Relaxed structures: I4/mmm Ca4As2O(001) on P42/mnm SnO2(100)

3 cells of Ca4As2O(001) on 4 of SnO2(100), with [1-10] along [001]; the film is strained by +0.0% and −1.1% in the plane and +0.4% along its normal. The learned potential PET-MAD placed the film on the substrate, for up to three pairs of terminations. DFT then relaxed up to 6 Å on each side of the interface, with the rest of the substrate held and the rest of the film rigid, and the same atoms of each slab alone.

The interface (18 As, 36 Ca, 73 O and 32 Sn atoms), relaxed in r2SCAN+rVV10:
159
Lattice="-6.4097 0 0 -3.2048 -9.5039 0 0 0 56" pbc="T T F"
O -6.411 -7.779 7.184
O -3.206 -7.779 7.184
O -6.411 -3.027 7.184
O -3.206 -3.027 7.184
Sn -8.013 -7.183 8.219
Sn -4.808 -7.183 8.219
Sn -4.808 -2.431 8.219
Sn -1.603 -2.431 8.219
O -6.41 -6.079 9.078
O -3.205 -6.079 9.078
O -6.41 -1.327 9.078
O -3.205 -1.327 9.078
O -8.013 -8.531 9.736
O -4.809 -8.531 9.736
O -4.809 -3.779 9.736
O -1.604 -3.779 9.736
Sn -6.411 -9.499 10.62
Sn -3.206 -9.499 10.62
Sn -6.411 -4.747 10.62
Sn -3.206 -4.747 10.62
O -8.013 -5.681 11.528
O -4.809 -5.681 11.528
O -4.809 -0.93 11.528
O -1.604 -0.93 11.528
O -6.41 -8.053 12.08
O -3.205 -8.053 12.08
O -6.41 -3.301 12.08
O -3.205 -3.301 12.08
Sn -8.012 -7.128 12.992
Sn -4.807 -7.128 12.992
Sn -4.807 -2.376 12.992
Sn -1.602 -2.376 12.992
O -6.41 -6.204 13.916
O -3.205 -6.204 13.916
O -6.41 -1.452 13.916
O -3.205 -1.452 13.916
O -8.012 -8.58 14.445
O -4.807 -8.58 14.445
O -4.807 -3.828 14.445
O -1.602 -3.828 14.445
Sn -6.41 -4.752 15.368
Sn -3.205 -4.752 15.368
Sn -3.205 0 15.368
Sn 0 0 15.368
O -8.012 -5.676 16.292
O -4.807 -5.676 16.292
O -4.807 -0.923 16.292
O -1.602 -0.923 16.292
O -6.41 -8.052 16.821
O -3.205 -8.052 16.821
O -6.41 -3.3 16.821
O -3.205 -3.3 16.821
Sn -8.012 -7.128 17.744
Sn -4.807 -7.128 17.744
Sn -4.807 -2.376 17.744
Sn -1.602 -2.376 17.744
O -6.41 -6.204 18.668
O -3.205 -6.204 18.668
O -6.41 -1.452 18.668
O -3.205 -1.452 18.668
O -8.012 -8.58 19.197
O -4.807 -8.58 19.197
O -4.807 -3.828 19.197
O -1.602 -3.828 19.197
Sn -6.41 -4.752 20.12
Sn -3.205 -4.752 20.12
Sn -3.205 0 20.12
Sn 0 0 20.12
O -4.807 -0.913 21.045
O -1.602 -0.9 21.043
O -8.012 -5.662 21.101
O -4.807 -5.679 21.072
O -6.427 -8.074 21.638
O -3.187 -8.074 21.638
O -6.423 -3.291 21.554
O -3.191 -3.29 21.554
Sn -1.603 -2.367 22.45
Sn -4.807 -7.142 22.521
Sn -4.807 -2.374 22.451
Sn -8.012 -7.125 22.559
O -6.424 -1.435 23.383
O -3.191 -1.434 23.384
O -6.393 -6.21 23.514
O -3.221 -6.211 23.515
O -4.806 -3.845 23.82
O -4.807 -8.537 24.043
O -1.603 -3.664 24.069
O -8.011 -8.474 24.181
Sn -6.41 -4.71 24.881
Sn -3.204 -4.713 24.883
Sn -6.394 -0.112 24.898
Sn -3.219 -0.112 24.903
O -4.808 -1.129 25.736
O -8.011 -5.493 25.904
O -1.6 -0.551 26.078
O -4.808 -4.678 26.187
Ca -4.808 -2.649 27.568
Ca -8 -6.109 28.085
Ca -4.791 -9.334 28.246
As -1.579 -2.958 28.642
As -7.994 -9.225 28.712
As -4.785 -6.204 28.77
Ca -6.378 -4.519 30.745
Ca -3.195 -4.517 30.747
O -4.789 -9.308 30.845
Ca -6.401 -7.704 30.826
Ca -3.176 -7.704 30.828
Ca -6.38 -1.399 30.788
Ca -3.197 -1.399 30.786
O -7.993 -6.103 30.912
O -4.788 -2.951 31.067
As -7.992 -9.288 32.885
As -4.787 -6.12 32.885
As -1.583 -2.952 32.885
Ca -4.788 -9.288 33.413
Ca -7.993 -6.12 33.413
Ca -4.788 -2.952 33.413
Ca -7.993 -9.287 35.836
Ca -4.788 -6.12 35.836
Ca -1.584 -2.952 35.836
As -4.79 -9.288 36.366
As -7.995 -6.12 36.366
As -4.79 -2.952 36.366
O -7.993 -9.287 38.48
Ca -6.391 -7.703 38.481
Ca -3.186 -7.704 38.482
O -4.788 -6.119 38.48
Ca -6.391 -4.536 38.482
Ca -3.186 -4.535 38.481
O -1.584 -2.951 38.48
Ca -6.391 -1.368 38.481
Ca -3.186 -1.368 38.482
As -4.787 -9.288 40.597
As -7.992 -6.12 40.597
As -4.787 -2.952 40.597
Ca -7.993 -9.288 41.125
Ca -4.788 -6.12 41.125
Ca -1.583 -2.952 41.125
Ca -4.788 -9.287 43.548
Ca -7.993 -6.12 43.548
Ca -4.788 -2.952 43.548
As -7.995 -9.288 44.078
As -4.79 -6.12 44.078
As -1.585 -2.952 44.078
O -4.788 -9.288 46.229
Ca -6.394 -7.706 46.183
Ca -3.187 -7.707 46.185
O -7.993 -6.12 46.229
Ca -6.392 -4.539 46.185
Ca -3.189 -4.538 46.183
O -4.788 -2.953 46.229
Ca -6.394 -1.37 46.183
Ca -3.187 -1.371 46.185
As -7.994 -9.293 48.304
As -4.789 -6.125 48.304
As -1.584 -2.957 48.304
Ca -4.787 -9.282 48.712
Ca -7.991 -6.114 48.712
Ca -4.787 -2.946 48.712

The strained slab of I4/mmm Ca4As2O(001) alone (18 As, 36 Ca and 9 O atoms), relaxed in r2SCAN+rVV10:
63
Lattice="-6.4097 0 0 -3.2048 -9.5039 0 0 0 33.6" pbc="T T F"
Ca -4.786 -9.289 6.564
Ca -7.993 -6.119 6.564
Ca -4.783 -2.951 6.565
As -7.993 -9.295 6.972
As -4.788 -6.129 6.971
As -1.584 -2.958 6.971
O -4.788 -9.293 9.042
O -7.992 -6.124 9.037
O -4.787 -2.956 9.032
Ca -6.392 -7.708 9.091
Ca -3.187 -7.707 9.091
Ca -6.388 -4.54 9.091
Ca -3.185 -4.539 9.093
Ca -6.39 -1.373 9.092
Ca -3.186 -1.371 9.094
As -7.993 -9.291 11.209
As -4.788 -6.123 11.209
As -1.583 -2.955 11.209
Ca -4.788 -9.291 11.737
Ca -7.993 -6.123 11.737
Ca -4.788 -2.955 11.737
Ca -7.993 -9.29 14.161
Ca -4.789 -6.122 14.161
Ca -1.584 -2.954 14.161
As -4.79 -9.291 14.691
As -7.995 -6.123 14.691
As -4.79 -2.955 14.691
O -7.993 -9.29 16.804
Ca -6.391 -7.706 16.806
Ca -3.187 -7.707 16.806
O -4.788 -6.122 16.804
Ca -6.391 -4.539 16.806
Ca -3.186 -4.538 16.806
O -1.584 -2.954 16.804
Ca -6.391 -1.371 16.806
Ca -3.187 -1.371 16.806
As -4.788 -9.291 18.921
As -7.992 -6.123 18.921
As -4.788 -2.955 18.921
Ca -7.993 -9.291 19.449
Ca -4.788 -6.123 19.449
Ca -1.584 -2.955 19.449
Ca -4.789 -9.29 21.873
Ca -7.993 -6.122 21.873
Ca -4.789 -2.954 21.873
As -7.995 -9.291 22.403
As -4.79 -6.123 22.403
As -1.585 -2.955 22.403
Ca -6.394 -7.709 24.507
Ca -3.187 -7.709 24.509
Ca -6.392 -4.542 24.509
Ca -3.189 -4.541 24.507
Ca -6.394 -1.373 24.507
Ca -3.187 -1.373 24.509
O -4.789 -9.291 24.554
O -7.994 -6.123 24.554
O -4.789 -2.955 24.554
As -7.994 -9.295 26.629
As -4.789 -6.127 26.629
As -1.584 -2.959 26.629
Ca -4.787 -9.285 27.036
Ca -7.992 -6.117 27.036
Ca -4.787 -2.949 27.036
